Relaxed surfaces of SrPb2In2O8 (P21/m)

Miller indices refer to the conventional cell with roughly a = 9.9 Å, b = 3.3 Å, c = 11.6 Å, beta = 90.5°. A slab's termination, or an adsorbate's site, needn't be the most stable one. Unless it was free, the lattice is the bulk crystal's, which may come from another functional.

A (11-3) slab (20 In, 80 O, 20 Pb and 10 Sr atoms), relaxed in r2SCAN with the first 44 atoms held:
130
Lattice="10.3817 0 0 -3.3367 15.0098 0 0 0 27.5282" pbc="T T F"
In 6.071 9.87 11.559
In 7.056 13.105 11.639
O 6.643 1.573 11.721
O 9.247 3.025 11.684
O 5.216 11.939 11.778
Sr 3.434 13.717 11.83
O 5.798 14.884 11.918
O 1.688 4.157 12.001
In 2.375 10.162 11.977
O -1.369 13.754 11.969
Pb 1.495 6.292 12.457
O 0.411 11.116 12.614
O 3.713 1.55 12.729
Pb 7.895 6.648 12.698
O 1.295 8.407 12.926
Pb 7.495 3.309 12.958
O 1.26 13.85 13.041
Pb 3.513 3.664 13.199
O 3.32 5.8 13.654
O 6.254 10.083 13.737
O 3.04 11.212 13.686
In -0.704 14.805 13.678
Sr -1.763 11.25 13.826
O -1.636 8.384 13.934
O 6.837 13.027 13.877
O 6.142 6.932 13.971
In 4.996 11.862 14.016
In 9.318 0.086 14.096
O 8.173 5.016 14.141
O 5.568 3.564 14.179
O 4.141 13.931 14.236
Sr 5.696 0.698 14.287
O 0.893 0.736 14.426
O 8.06 1.865 14.375
In 1.301 12.153 14.434
O 0.613 6.148 14.458
Pb 0.42 8.284 14.914
O -0.663 13.108 15.072
O 2.638 3.541 15.186
Pb 6.82 8.639 15.155
Pb 6.42 5.3 15.415
O 0.22 10.398 15.383
O 3.521 0.832 15.498
Pb 2.438 5.655 15.656
O 2.511 12.746 7.78
O 3.143 6.824 7.904
Pb 6.421 14.253 7.988
Pb 0.657 2.585 8.1
O 3.113 10.007 8.134
O 4.241 6.056 8.395
Pb 2.432 14.604 8.499
O 5.578 1.603 8.69
O 8.46 6.202 8.837
Sr 0.362 7.197 8.777
O -1.407 9.018 8.926
In 1.477 10.982 8.868
O 8.768 2.873 8.956
O 0.64 4.623 9.16
O 5.055 6.999 9.169
In 7.191 7.826 9.19
Sr 4.567 11.606 9.243
O 0.097 0.768 9.32
O 2.765 2.568 9.349
O 6.287 9.777 9.3
In -2.224 10.943 9.305
O 4.478 14.512 9.31
In 3.376 8.385 9.449
O -0.312 11.852 9.387
O 6.945 12.698 9.384
Pb 2.696 4.524 10.044
O 1.384 9.129 10.111
Pb 8.988 4.649 10.162
O 1.318 14.594 10.336
Pb 8.676 1.316 10.454
O 2.369 6.568 10.508
Pb 4.561 1.743 10.637
O 2.332 11.897 10.616
O 4.471 3.844 11.209
O 4.098 9.309 11.167
O 7.277 8.085 11.304
In 0.355 12.819 11.257
Sr -0.678 9.146 11.448
O -2.442 10.987 11.44
O 7.247 4.947 11.493
O -0.554 6.424 11.497
In 1.552 1.77 16.011
O 2.315 7.836 16.069
O 1.971 13.229 16.116
O 5.155 12.087 16.17
O 7.633 10.405 16.25
Sr -2.847 13.196 16.302
O 9.117 0.041 16.371
In 8.246 2.045 16.518
Sr 4.698 2.881 16.537
O 4.591 5.527 16.548
In 3.923 13.818 16.535
O 6.337 1.016 16.593
O 7.189 6.933 16.625
O -0.68 8.063 16.671
O 5.18 8.85 16.685
O 7.087 3.845 16.8
O -0.121 2.653 16.924
In 0.21 13.977 16.923
Pb -0.752 10.052 17.326
O 1.665 0.298 17.641
O 2.031 4.911 17.596
Pb 5.718 10.812 17.767
O -0.854 12.212 17.817
Pb 2.68 8.934 17.897
Pb 5.579 7.142 17.989
In 0.402 3.949 18.453
O 0.933 9.723 18.61
O 3.83 10.507 18.597
O 6.723 12.581 18.648
O 4.006 14.226 18.612
In 6.065 0.826 18.709
Sr 9.497 0.095 18.832
O 7.842 2.1 18.841
O 0.852 14.779 18.823
O 4.658 2.528 18.929
In 7.495 4.191 18.873
O 3.7 7.33 18.914
O 6.925 9.447 19.012
In 2.886 1.334 19.072
O -2.125 9.885 19.216
O 5.954 5.501 19.293
Sr 3.586 4.795 19.446
O -1.078 4.854 19.407
O 1.759 2.89 19.694
Pb -1.839 12.131 19.771

A (20-1) slab (12 In, 48 O, 12 Pb and 6 Sr atoms), relaxed in r2SCAN with the first 36 atoms held:
78
Lattice="3.3404 0 0 0 25.2182 0 0 0 29.8569" pbc="T T F"
In 2.505 3.925 12.197
O 2.505 16.843 12.245
O 2.505 7.641 12.809
O 2.505 21.105 12.811
Pb 0.835 22.486 12.994
O 0.835 5.157 13.066
O 2.505 13.289 13.121
In 2.505 18.857 13.121
O 0.835 10.302 13.162
O 2.505 23.893 13.18
Sr 0.835 15.575 13.594
O 2.505 2.865 13.995
Pb 2.505 9.276 14.128
Pb 0.835 12.203 14.261
O 0.835 18.614 14.393
Sr 2.505 5.904 14.794
O 2.505 11.177 15.227
O 0.835 22.804 15.209
In 0.835 2.622 15.268
O 0.835 8.191 15.267
O 2.505 16.323 15.322
Pb 2.505 24.212 15.395
O 0.835 0.375 15.577
O 0.835 13.839 15.579
O 0.835 4.637 16.143
In 0.835 17.554 16.191
In 2.505 14.665 16.742
O 2.505 2.364 16.791
O 2.505 6.626 17.356
O 2.505 18.38 17.354
Pb 0.835 8.007 17.539
O 0.835 15.896 17.612
In 2.505 4.378 17.666
O 2.505 9.415 17.725
O 0.835 21.042 17.707
O 2.505 24.028 17.666
O 2.505 6.237 7.85
O 2.505 9.989 8.251
O 0.835 24.663 8.646
O 2.505 2.588 8.651
O 2.505 12.72 8.701
Sr 0.835 4.833 8.807
Pb 0.835 11.282 8.806
In 2.505 7.92 8.887
O 2.505 17.857 9.591
Pb 0.835 1.612 9.658
Pb 2.505 23.858 9.774
O 0.835 8.237 10.068
Sr 2.505 20.194 10.277
O 0.835 22.484 10.57
O 2.505 0.538 10.692
O 2.505 5.708 10.718
In 0.835 17.157 10.662
O 0.835 11.994 10.851
Pb 2.505 13.449 10.866
O 0.835 14.848 10.891
O 0.835 3.187 11.061
O 0.835 19.215 11.611
In 0.835 6.8 11.67
Sr 0.835 1.09 18.152
O 2.505 13.277 18.348
Pb 2.505 19.969 18.741
Pb 0.835 22.892 18.819
O 0.835 4.139 18.909
In 0.835 13.513 19.549
Sr 2.505 16.774 19.54
O 0.835 18.883 19.702
O 2.505 1.902 19.815
O 0.835 8.668 19.82
Pb 2.505 10.07 19.783
O 2.505 21.914 19.827
O 0.835 11.443 20.181
O 0.835 24.54 20.154
O 0.835 15.262 20.471
In 0.835 3.147 20.843
In 2.505 0.317 21.23
O 2.505 4.057 21.644
O 0.835 1.205 22.09

A (31-1) slab (20 In, 80 O, 20 Pb and 10 Sr atoms), relaxed in r2SCAN with the first 54 atoms held:
130
Lattice="12.1309 0 0 2.8556 13.7439 0 0 0 28.3793" pbc="T T F"
O 4.02 10.272 11.782
Pb 3.946 12.554 12.011
O 6.535 1.326 12.23
Sr 8.305 3.117 12.201
O 8.148 5.604 12.262
O 4.163 7.217 12.282
In 8.95 7.733 12.29
O 13.687 8.273 12.293
O 1.004 0.964 12.37
O 5.315 4.036 12.5
O 9.672 9.708 12.499
O 13.982 12.78 12.63
O 1.3 5.47 12.706
In 6.037 6.011 12.709
O 10.824 6.527 12.718
O 6.839 8.14 12.737
Sr 6.682 10.627 12.798
O 8.451 12.417 12.769
Pb 11.04 1.19 12.988
O 10.966 3.472 13.217
Pb 3.331 8.862 13.436
In 10.326 13.486 13.404
O 3.953 1.079 13.506
O 9.098 1.166 13.79
In 5.58 2.503 13.892
Pb 12.575 7.126 13.86
O 4.94 12.516 14.079
Pb 2.01 1.055 14.307
O 7.455 3.571 14.526
Sr 9.224 5.361 14.497
O 9.068 7.848 14.559
O 5.083 9.462 14.578
In 9.869 9.977 14.586
O 2.476 10.518 14.59
O 1.924 3.209 14.666
O 6.234 6.28 14.797
O 10.592 11.953 14.796
O 12.046 1.28 14.926
O 2.22 7.715 15.003
In 6.957 8.256 15.006
O 11.743 8.771 15.014
O 7.758 10.385 15.034
O 6.515 0.918 15.066
Sr 7.602 12.872 15.095
Pb 11.96 3.434 15.285
O 11.886 5.717 15.513
In 8.391 1.986 15.7
Pb 4.251 11.107 15.732
O 4.872 3.323 15.803
O 10.018 3.41 16.086
In 6.5 4.747 16.189
Pb 13.495 9.371 16.157
O 3.004 1.017 16.376
Pb 2.93 3.3 16.604
O 12.587 3.388 7.705
O 5.068 10.471 8.871
Pb 10.808 2.619 9.113
Pb 1.653 4.136 9.09
In 6.567 11.703 9.526
O 3.335 8.175 9.619
Sr 7.002 1.026 9.735
Pb 3.116 10.255 9.753
O 13.143 10.701 9.803
O 8.322 12.82 9.797
O 7.338 3.455 9.891
O 3.36 4.863 9.94
O 12.925 5.955 9.952
O 4.721 1.872 10.086
In 8.095 5.448 10.131
O 3.048 12.493 10.063
O 8.515 7.434 10.187
Sr 6.077 8.263 10.179
In 5.231 3.849 10.426
O 10.008 4.337 10.369
O 5.956 5.854 10.437
O 12.486 3.15 10.516
O 7.577 10.226 10.535
Pb 13.012 12.582 10.738
O 10.065 1.039 10.901
Pb 2.487 6.74 11.027
In 9.303 11.268 11.147
O 10.937 12.641 11.259
O 5.901 12.708 11.252
In 4.622 0.384 11.583
Pb 11.693 4.889 11.573
O 8.396 5.765 16.844
Sr 10.237 7.651 16.77
In 10.866 12.16 16.845
O 3.459 12.781 16.847
O 2.83 5.51 16.851
O 10.024 10.099 16.904
O 6.032 11.599 16.941
O 8.738 0.414 17.016
O 7.145 8.536 17.12
O 12.74 11.115 17.14
O 0.829 3.491 17.228
O 3.125 9.94 17.314
O 8.786 12.686 17.264
Sr 5.488 1.465 17.391
O 7.389 3.144 17.396
In 7.936 10.489 17.368
Pb 12.89 5.664 17.502
O 12.764 7.872 17.71
In 9.332 4.159 17.993
Pb 5.116 13.184 18.119
O 10.938 5.528 18.316
O 5.912 5.628 18.29
In 7.545 6.975 18.432
O 4.001 3.528 18.577
Pb 14.29 11.512 18.584
Pb 3.814 5.652 18.767
In 8.728 0.879 19.014
O 9.276 8.013 19.043
O 3.883 0.198 19.094
O 11.15 12.255 19.164
O 8.437 10.898 19.448
In 8.583 12.892 19.396
O 9.213 2.756 19.537
O 1.635 5.732 19.458
O 6.681 0.985 19.608
Sr 10.733 9.878 19.576
O 3.703 12.461 19.591
O 12.498 12.779 19.559
O 3.677 7.516 19.718
Sr 6.844 3.555 19.8
O 8.464 5.453 19.807
Pb 13.694 7.921 19.768
O 13.393 9.977 19.866
In 10.259 6.495 20.052
O 11.758 7.712 20.721

A (201) slab (12 In, 48 O, 12 Pb and 6 Sr atoms), relaxed in r2SCAN with the first 41 atoms held:
78
Lattice="3.3404 0 0 0 25.4024 0 0 0 30.4435" pbc="T T F"
Sr 2.505 7.806 11.988
O 0.835 15.258 11.98
O 0.835 24.358 12.212
Pb 0.835 11.239 12.4
Pb 2.505 14.163 12.841
O 2.505 1.045 13.028
O 2.505 10.144 13.261
Sr 0.835 17.596 13.252
O 2.505 5.111 13.605
Pb 2.505 24.333 13.621
O 0.835 13.047 13.719
In 0.835 20.837 13.65
O 0.835 7.886 13.837
O 2.505 19.355 13.925
O 2.505 22.247 13.871
O 2.505 15.661 14.559
In 0.835 5.853 14.668
In 2.505 8.796 15.086
O 0.835 24.39 15.194
O 0.835 20.696 15.829
O 2.505 6.763 15.916
O 0.835 17.805 15.882
O 2.505 1.602 16.035
O 0.835 9.537 16.148
Pb 0.835 15.719 16.132
In 2.505 19.214 16.103
O 0.835 4.505 16.493
Sr 2.505 22.455 16.501
O 0.835 13.604 16.725
Pb 0.835 0.486 16.912
Pb 2.505 3.409 17.354
O 2.505 15.694 17.541
Sr 0.835 6.843 17.765
O 2.505 24.793 17.773
Pb 2.505 13.579 18.134
O 2.505 19.76 18.118
O 0.835 2.294 18.231
In 0.835 10.084 18.163
O 0.835 22.535 18.35
O 2.505 8.602 18.437
O 2.505 11.493 18.383
O 0.835 10.154 7.968
O 2.505 4.654 8.938
Sr 0.835 2.793 8.971
In 0.835 6.189 9.128
O 2.505 7.496 9.078
Pb 2.505 9.745 9.135
O 2.505 15.796 9.248
O 0.835 18.789 9.441
O 2.505 1.308 10.042
In 0.835 16.68 10.034
In 2.505 19.478 10.574
O 0.835 9.562 10.783
O 0.835 5.969 11.221
O 0.835 3.242 11.349
O 2.505 12.277 11.461
O 2.505 17.516 11.454
Pb 0.835 1.039 11.612
O 0.835 20.372 11.621
In 2.505 4.519 11.659
O 2.505 5.022 18.971
In 0.835 20.556 19.254
In 2.505 23.406 19.707
O 0.835 13.381 19.752
O 2.505 21.349 20.359
In 2.505 8.35 20.546
O 2.505 15.846 20.483
O 0.835 24.327 20.471
Pb 0.835 4.808 20.613
O 0.835 7.061 20.618
O 0.835 9.875 20.634
O 0.835 18.84 20.674
Sr 2.505 11.75 20.898
Pb 2.505 17.804 21.434
Pb 0.835 14.875 21.557
O 2.505 4.425 21.787
O 2.505 13.691 22.303
O 0.835 16.836 22.583

A (21-3) slab (20 In, 80 O, 20 Pb and 10 Sr atoms), relaxed in r2SCAN with the first 49 atoms held:
130
Lattice="11.8851 0 0 -5.7312 14.2681 0 0 0 26.5863" pbc="T T F"
O 6.676 10.094 11.186
O 9.251 2.39 11.347
In 5.46 11.982 11.314
O 9.283 5.81 11.432
Sr -3.183 8.622 11.438
O 3.891 13.518 11.398
O -0.543 11.711 11.456
Pb 3.303 2.014 11.607
In -2.728 12.297 11.696
O 2.665 4.049 12.112
O -4.716 12.895 12.092
Pb 7.251 2.295 12.221
Pb 7.131 5.665 12.216
O -0.169 3.911 12.325
O 1.482 9.333 12.345
In -0.507 9.931 12.741
Pb -0.807 5.946 12.83
O 5.099 2.149 13.005
O 4.759 8.71 13.039
O -2.692 10.517 12.981
Sr -0.051 13.606 12.999
O 5.13 5.57 13.09
In 3.191 10.245 13.123
O 2.07 1.593 13.349
O -1.451 7.958 13.346
O 1.974 12.133 13.251
O 4.798 11.686 13.444
O 7.374 3.981 13.605
In 3.582 13.574 13.572
O 7.745 0.842 13.656
O 7.405 7.402 13.69
Sr 6.824 10.214 13.696
O -2.421 13.303 13.714
Pb 1.426 3.606 13.865
In -4.606 13.889 13.954
O 11.022 0.218 14.35
O 0.787 5.641 14.37
Pb 5.373 3.887 14.479
Pb 5.253 7.257 14.474
O -2.046 5.503 14.582
O -0.396 10.925 14.603
In -2.385 11.523 14.999
Pb -2.685 7.538 15.088
O -4.57 12.109 15.239
Sr 3.802 0.93 15.257
O 3.221 3.741 15.263
O 3.253 7.162 15.348
O 2.881 10.302 15.297
In 1.313 11.837 15.381
O 4.189 1.37 7.629
Pb 5.34 13.341 7.627
Pb -0.841 2.68 7.669
O 5.08 6.006 8.011
O 8.99 2.434 8.509
Pb 3.52 3.089 8.502
In 3.257 6.701 8.535
O 1.285 7.354 8.462
O 8.503 5.658 8.572
Sr 3.624 10.443 8.56
O 3.369 13.192 8.642
O 2.355 4.774 8.658
In 6.802 7.007 8.676
O 5.566 8.912 8.739
O 8.387 8.465 8.807
O -0.008 12.781 8.781
O 11.232 0.858 8.9
Sr -1.249 6.974 8.94
In 7.29 10.243 9.118
O 5.9 11.839 9.093
O 1.252 10.286 9.237
O -0.749 4.261 9.267
Pb 5.194 0.381 9.357
In -0.768 10.853 9.527
O -2.815 11.247 9.777
Pb 9.278 0.714 9.896
O 1.931 2.435 9.917
Pb 8.946 4.114 9.904
O 4.81 2.463 10.078
O 3.312 7.78 10.289
In 1.301 8.424 10.416
Pb 1.027 4.346 10.555
O -0.863 8.916 10.569
O 6.999 0.581 10.687
Sr 1.865 12.203 10.652
O 6.986 3.994 10.837
O 6.603 7.147 10.831
In 5.058 8.671 10.911
O 3.865 0.005 11.049
O 0.403 6.37 11.037
O 3.84 10.577 10.971
O 0.059 13.682 15.496
O 0.134 3.168 15.568
O -3.249 9.568 15.619
O 2.899 13.236 15.744
In 7.416 0.849 15.788
O 5.93 2.397 15.871
O 5.483 5.582 15.863
O 5.5 9.049 15.993
Sr 4.907 11.747 15.988
O 1.495 0.631 16.096
Pb -0.312 5.24 16.187
In 11.226 1.195 16.259
O 9.156 1.594 16.605
O 7.785 7.168 16.737
O -1.175 7.25 16.685
Pb 3.324 8.842 16.729
Pb 3.485 5.536 16.902
O -2.293 12.524 16.958
In -4.337 12.999 17.166
Pb 7.338 9.246 17.329
O 1.415 5.114 17.384
O 0.78 11.667 17.541
O 5.557 13.599 17.466
In -0.572 13.564 17.586
Sr 1.893 2.652 17.761
O 4.074 1.105 17.854
O 3.051 11.06 17.937
O 6.693 11.083 17.893
O 6.835 0.495 17.963
In 5.677 2.53 18.024
O -1.769 4.921 18.007
O 4.048 3.942 18.131
O 3.549 7.395 18.134
O -0.649 2.318 18.188
In 9.274 2.968 18.163
Sr 3.254 13.65 18.219
Pb -2.61 6.768 18.251
O 1.849 11.417 18.542
O 7.413 3.367 18.779
O -3.343 8.474 19.055

A (30-1) slab (16 In, 64 O, 16 Pb and 8 Sr atoms), relaxed in r2SCAN with the first 40 atoms held:
104
Lattice="3.3404 0 0 0 36.244 0 0 0 29.0158" pbc="T T F"
Pb 0.835 12.685 12.129
Pb 2.505 9.765 12.364
O 2.505 16.905 12.666
O 2.505 28.26 12.711
O 2.505 32.559 12.737
Pb 0.835 33.953 12.745
O 2.505 35.372 12.753
O 2.505 3.387 13.037
O 2.505 11.788 13.216
O 0.835 14.473 13.233
In 2.505 30.368 13.326
Sr 2.505 6.503 13.449
In 0.835 18.236 13.374
O 0.835 8.831 13.631
O 2.505 24.844 14.025
Sr 0.835 27.172 14.208
In 0.835 3.306 14.33
In 2.505 15.439 14.283
O 2.505 19.201 14.424
O 0.835 21.886 14.44
O 0.835 30.287 14.619
O 0.835 1.115 14.919
O 0.835 5.414 14.946
O 0.835 34.546 14.903
Pb 2.505 35.966 14.911
O 0.835 16.769 14.991
Pb 0.835 23.91 15.292
Pb 2.505 20.989 15.527
O 2.505 28.13 15.828
O 2.505 3.241 15.873
O 2.505 7.54 15.9
Pb 0.835 8.934 15.908
O 2.505 10.353 15.916
O 2.505 14.612 16.2
O 2.505 23.013 16.379
O 0.835 25.698 16.395
In 2.505 5.349 16.489
In 0.835 29.461 16.536
Sr 2.505 17.727 16.611
O 0.835 20.055 16.794
O 2.505 2.799 7.74
O 0.835 35.857 7.816
Sr 0.835 4.559 7.91
Pb 0.835 1.508 8.742
Pb 2.505 34.775 9.006
O 2.505 6.077 9.051
O 2.505 20.909 9.606
O 2.505 17.076 9.726
O 2.505 23.677 9.707
O 2.505 0.663 9.842
O 2.505 28.967 9.949
O 0.835 3.36 10.014
Pb 0.835 22.274 10.009
In 0.835 6.982 10.226
In 2.505 18.916 10.437
Sr 2.505 31.532 10.404
O 0.835 33.612 10.479
Sr 0.835 15.771 10.873
O 2.505 13.545 10.976
In 2.505 4.05 11.131
In 0.835 28.43 11.099
O 2.505 7.941 11.152
O 0.835 10.527 11.245
O 0.835 19.375 11.582
O 0.835 26.1 11.614
O 0.835 5.49 11.693
Pb 2.505 24.717 11.763
O 0.835 30.527 11.804
O 0.835 23.262 11.934
O 2.505 36.091 17.176
Sr 0.835 2.14 17.389
In 2.505 26.672 17.418
O 2.505 30.346 17.531
In 0.835 14.591 17.593
O 0.835 33.107 17.583
O 0.835 5.259 17.735
Pb 2.505 11.083 17.948
O 0.835 12.388 18.013
O 0.835 9.637 18.082
O 0.835 16.753 18.115
O 0.835 27.843 18.249
Pb 0.835 35.093 18.463
Pb 2.505 32.155 18.693
O 2.505 3.158 18.923
O 2.505 21.737 18.856
O 2.505 14.596 18.953
Pb 0.835 20.251 19.047
O 2.505 18.928 19.091
O 2.505 25.439 19.197
O 0.835 0.64 19.596
O 2.505 34.221 19.557
In 2.505 16.591 19.73
In 0.835 4.529 19.79
O 0.835 31.205 19.785
Sr 2.505 29.135 19.994
In 0.835 26.022 20.278
In 2.505 1.775 20.536
O 2.505 5.526 20.474
Pb 2.505 22.719 20.754
O 0.835 16.896 20.875
O 0.835 21.327 21.079
O 0.835 27.807 21.124
O 0.835 24.05 21.202
O 0.835 2.759 21.274

A (302) slab (16 In, 64 O, 16 Pb and 8 Sr atoms), relaxed in r2SCAN with the first 40 atoms held:
104
Lattice="3.3404 0 0 0 40.3046 0 0 0 26.4298" pbc="T T F"
O 0.835 20.925 11.242
Pb 2.505 39.354 11.485
O 0.835 18.058 11.619
In 0.835 6.046 11.75
In 2.505 19.483 11.68
Sr 2.505 22.748 11.713
Pb 0.835 26.206 11.737
In 2.505 9.016 11.836
Pb 2.505 29.161 11.849
Sr 0.835 32.618 11.873
In 0.835 35.883 11.906
O 2.505 37.309 11.967
Pb 0.835 16.013 12.101
O 2.505 34.442 12.344
O 2.505 25.214 12.715
O 0.835 9.872 12.808
O 0.835 28.15 12.846
O 2.505 7.089 12.889
O 0.835 13.978 12.926
O 0.835 39.587 13.042
O 2.505 30.842 13.388
O 2.505 16.146 13.503
O 0.835 23.035 13.541
O 2.505 1.974 13.584
O 2.505 20.252 13.621
O 0.835 4.91 13.714
O 0.835 35.987 14.086
Pb 2.505 14.111 14.329
O 0.835 33.12 14.463
In 2.505 34.545 14.524
Pb 0.835 0.963 14.581
In 0.835 21.108 14.594
Sr 2.505 37.81 14.557
Pb 2.505 3.918 14.693
Sr 0.835 7.376 14.717
In 0.835 10.641 14.75
In 2.505 24.078 14.68
O 2.505 12.066 14.811
Pb 0.835 31.075 14.945
O 2.505 9.199 15.188
O 0.835 24.748 7.496
O 2.505 0.619 7.898
O 2.505 12.286 7.959
O 0.835 15.408 8.001
O 0.835 33.311 7.952
O 2.505 30.324 8.108
O 0.835 5.761 8.305
Pb 2.505 24.484 8.704
In 2.505 4.287 8.833
In 0.835 31.283 8.811
O 0.835 3.06 8.905
Pb 2.505 14.315 8.864
O 2.505 22.218 8.882
Sr 2.505 7.352 8.951
In 2.505 34.14 8.983
Pb 0.835 0.884 9.141
Pb 0.835 11.39 9.145
Sr 0.835 17.523 9.149
In 0.835 20.955 9.12
O 2.505 19.409 9.197
O 2.505 10.174 9.862
O 0.835 13.381 10.007
O 0.835 35.052 9.974
O 2.505 32.274 10.074
O 0.835 39.135 10.144
O 0.835 24.365 10.319
O 2.505 15.992 10.466
O 2.505 27.082 10.645
O 2.505 1.067 10.671
O 2.505 5.368 10.685
O 0.835 8.004 10.701
O 0.835 30.094 10.865
O 2.505 0.03 15.564
O 2.505 22.12 15.729
O 0.835 24.756 15.745
O 0.835 3.042 15.784
O 0.835 29.057 15.759
O 0.835 14.132 15.964
O 2.505 5.759 16.111
O 2.505 31.293 16.285
O 2.505 16.743 16.423
O 0.835 38.154 16.356
O 2.505 35.377 16.456
O 0.835 19.95 16.568
O 0.835 10.715 17.233
In 2.505 9.169 17.31
Sr 2.505 12.601 17.281
Pb 2.505 18.734 17.285
Pb 2.505 29.24 17.289
In 0.835 36.288 17.447
O 0.835 7.906 17.548
Sr 0.835 22.772 17.479
O 2.505 27.064 17.525
Pb 0.835 15.809 17.565
In 0.835 25.837 17.597
In 2.505 39.146 17.619
Pb 0.835 5.64 17.726
O 2.505 24.363 18.125
O 0.835 40.104 18.322
O 2.505 14.716 18.429
O 0.835 17.838 18.471
O 0.835 29.505 18.532
O 2.505 37.118 18.478
O 2.505 5.375 18.933

A (30-2) slab (16 In, 64 O, 16 Pb and 8 Sr atoms), relaxed in r2SCAN with the first 40 atoms held:
104
Lattice="3.3404 0 0 0 39.9562 0 0 0 26.4901" pbc="T T F"
O 0.835 11.871 11.322
Pb 2.505 23.608 11.578
O 2.505 35.51 11.616
In 0.835 6.543 11.701
Pb 2.505 13.248 11.667
In 2.505 33.241 11.667
Sr 0.835 29.927 11.764
In 2.505 3.61 11.92
Sr 2.505 20.182 11.857
O 0.835 14.599 12.006
In 0.835 16.868 11.954
Pb 0.835 26.501 12.043
Pb 0.835 36.861 11.954
O 2.505 38.238 12.299
O 0.835 22.4 12.587
O 0.835 4.734 12.924
O 2.505 25.372 12.886
O 0.835 32.856 12.904
O 2.505 7.231 12.951
O 0.835 18.769 13.053
O 2.505 16.438 13.438
O 0.835 27.976 13.54
O 2.505 2.352 13.586
O 0.835 9.836 13.604
O 2.505 30.473 13.566
O 2.505 12.807 13.903
O 0.835 36.925 14.191
Pb 2.505 8.706 14.447
In 2.505 18.339 14.536
O 2.505 20.608 14.484
Pb 2.505 38.302 14.536
Sr 0.835 15.025 14.633
In 0.835 31.597 14.57
Sr 2.505 5.28 14.726
In 0.835 1.966 14.823
Pb 0.835 21.959 14.823
In 2.505 28.665 14.789
Pb 0.835 11.599 14.912
O 0.835 39.654 14.875
O 2.505 23.336 15.168
O 2.505 6.467 7.881
O 2.505 20.535 7.901
O 0.835 39.537 7.871
O 2.505 32.683 8.046
O 0.835 17.647 8.053
O 2.505 2.719 8.244
O 0.835 26.996 8.254
O 2.505 10.184 8.637
Sr 0.835 4.955 8.66
In 0.835 21.29 8.846
Pb 2.505 28.143 8.824
In 2.505 18.454 8.942
Pb 2.505 38.613 8.902
O 0.835 29.618 9.034
In 0.835 31.847 9.031
Sr 2.505 34.899 8.988
Pb 0.835 1.627 9.122
In 2.505 8.062 9.058
Pb 0.835 11.493 9.198
O 2.505 12.89 9.332
O 0.835 37.17 9.579
O 2.505 0.436 10.027
O 2.505 22.197 10.04
O 0.835 19.607 10.122
O 0.835 33.8 10.216
O 0.835 8.139 10.272
O 2.505 31.383 10.576
O 0.835 3 10.718
O 2.505 5.54 10.66
O 0.835 24.778 10.729
O 2.505 17.272 10.759
O 2.505 27.746 11.024
O 0.835 7.461 15.466
O 0.835 17.935 15.731
O 2.505 10.429 15.761
O 0.835 29.667 15.83
O 2.505 32.207 15.772
O 0.835 3.824 15.915
O 2.505 27.069 16.218
O 2.505 1.408 16.274
O 2.505 15.6 16.369
O 0.835 13.011 16.45
O 0.835 34.771 16.463
O 2.505 37.993 16.911
O 0.835 22.317 17.159
Pb 2.505 23.715 17.292
In 0.835 27.145 17.432
Pb 2.505 33.581 17.368
Sr 0.835 0.308 17.503
In 2.505 3.36 17.459
O 2.505 5.59 17.457
In 0.835 16.753 17.548
In 2.505 13.917 17.644
Pb 0.835 36.551 17.588
Pb 0.835 7.064 17.666
Sr 2.505 30.253 17.83
O 0.835 25.023 17.853
O 2.505 8.211 18.236
O 0.835 32.489 18.246
O 0.835 2.524 18.444
O 2.505 17.56 18.437
O 0.835 14.672 18.589
O 0.835 28.74 18.609
O 2.505 35.627 18.619
